Relaxed surfaces of Sr5P3O13 (P63/m)

Miller indices refer to the conventional cell with roughly a = 9.8 Å, c = 7.3 Å. A slab's termination, or an adsorbate's site, needn't be the most stable one. Unless it was free, the lattice is the bulk crystal's, which may come from another functional.

A (0001) slab (26 O, 6 P and 10 Sr atoms), relaxed in r2SCAN with the first 8 atoms held:
42
Lattice="9.7894 0 0 -4.8947 8.4779 0 0 0 22.6941" pbc="T T F"
O 0.854 2.94 9.528
O -2.776 6.269 9.528
O 1.922 7.747 9.528
Sr 4.895 2.826 10.098
Sr 0 5.652 10.101
O 2.973 0.731 10.671
O 7.67 2.209 10.671
O 4.041 5.538 10.671
Sr -0.002 5.652 6.635
O 0.693 3.05 7.016
O -2.597 6.355 7.018
O 1.905 7.553 7.017
O 5.968 1.217 8.202
O 2.965 2.704 8.201
P 1.591 3.364 8.232
O 5.749 4.563 8.198
P -2.778 5.419 8.232
P 1.186 8.175 8.232
O -1.479 4.547 8.28
O 1.69 4.926 8.28
O -0.217 7.482 8.281
O 4.893 8.475 8.348
Sr 2.494 0.142 8.364
Sr 8.421 2.09 8.363
Sr 3.766 6.244 8.363
O 0.002 0.003 11.844
Sr 1.128 2.234 11.838
Sr -3.526 6.387 11.838
Sr 2.4 8.336 11.837
O 5.112 0.996 11.918
O 3.205 3.552 11.919
O 6.373 3.93 11.918
P 3.709 0.303 11.967
P 7.673 3.059 11.967
O -0.855 3.916 12
P 3.304 5.113 11.967
O 1.929 5.773 11.998
O -1.073 7.261 11.997
O 2.988 0.925 13.182
O 7.492 2.123 13.181
O 4.202 5.429 13.182
Sr 4.897 2.825 13.565

A (0001) slab with H added as an adsorbate (1 H, 26 O, 6 P and 10 Sr atoms, net moment 1 μB), relaxed in r2SCAN with the first 17 atoms held:
43
Lattice="9.7894 0 0 -4.8947 8.4779 0 0 0 22.6941" pbc="T T F"
Sr -0.002 5.652 6.632
O 0.693 3.05 7.014
O -2.597 6.355 7.015
O 1.905 7.553 7.014
O 5.968 1.217 8.199
O 2.965 2.704 8.198
P 1.591 3.364 8.229
O 5.749 4.563 8.196
P -2.778 5.419 8.229
P 1.186 8.175 8.23
O -1.479 4.547 8.277
O 1.69 4.926 8.277
O -0.217 7.482 8.278
O 4.893 8.475 8.345
Sr 2.494 0.142 8.362
Sr 8.421 2.09 8.361
Sr 3.766 6.244 8.36
O 0.812 2.932 9.505
O -2.761 6.309 9.505
O 1.949 7.715 9.505
Sr 4.898 2.828 9.786
Sr -0.001 5.651 10.331
O 2.789 0.715 10.685
O 7.765 2.064 10.68
O 4.116 5.712 10.686
O 5.088 0.991 11.66
O 3.212 3.579 11.658
O 6.388 3.918 11.668
Sr 1.11 2.201 11.814
Sr -3.548 6.427 11.813
Sr 2.44 8.338 11.81
P 3.693 0.34 11.892
P 7.647 3.03 11.892
P 3.341 5.112 11.893
O -0.871 3.877 11.986
O 1.967 5.78 11.988
O -1.098 7.294 11.985
O 0 0.006 12.385
O 7.361 2.178 13.148
O 3.104 1.012 13.152
O 4.217 5.287 13.153
H -0.005 0.009 13.348
Sr 4.894 2.827 13.386

A (0001) slab (26 O, 6 P and 10 Sr atoms), relaxed in r2SCAN with the first 17 atoms held:
42
Lattice="9.7894 0 0 -4.8947 8.4779 0 0 0 22.6941" pbc="T T F"
Sr -0.002 5.652 6.632
O 0.693 3.05 7.014
O -2.597 6.355 7.015
O 1.905 7.553 7.014
O 5.968 1.217 8.199
O 2.965 2.704 8.198
P 1.591 3.364 8.229
O 5.749 4.563 8.196
P -2.778 5.419 8.229
P 1.186 8.175 8.23
O -1.479 4.547 8.277
O 1.69 4.926 8.277
O -0.217 7.482 8.278
O 4.893 8.475 8.345
Sr 2.494 0.142 8.362
Sr 8.421 2.09 8.361
Sr 3.766 6.244 8.36
O 0.812 2.938 9.508
O -2.756 6.306 9.508
O 1.944 7.712 9.508
Sr 4.897 2.825 9.798
Sr -0.003 5.652 10.309
O 2.827 0.761 10.664
O 7.716 2.069 10.663
O 4.132 5.665 10.669
O 5.089 1.004 11.704
O 3.226 3.571 11.697
O 6.376 3.907 11.702
Sr 1.128 2.239 11.821
Sr -3.526 6.39 11.823
Sr 2.401 8.334 11.82
P 3.688 0.353 11.889
P 7.64 3.019 11.888
P 3.353 5.11 11.89
O 0.003 0.007 12.033
O -0.881 3.873 11.96
O 1.974 5.772 11.966
O -1.102 7.305 11.961
O 3.072 1.001 13.148
O 7.388 2.161 13.146
O 4.221 5.319 13.15
Sr 4.895 2.827 13.411
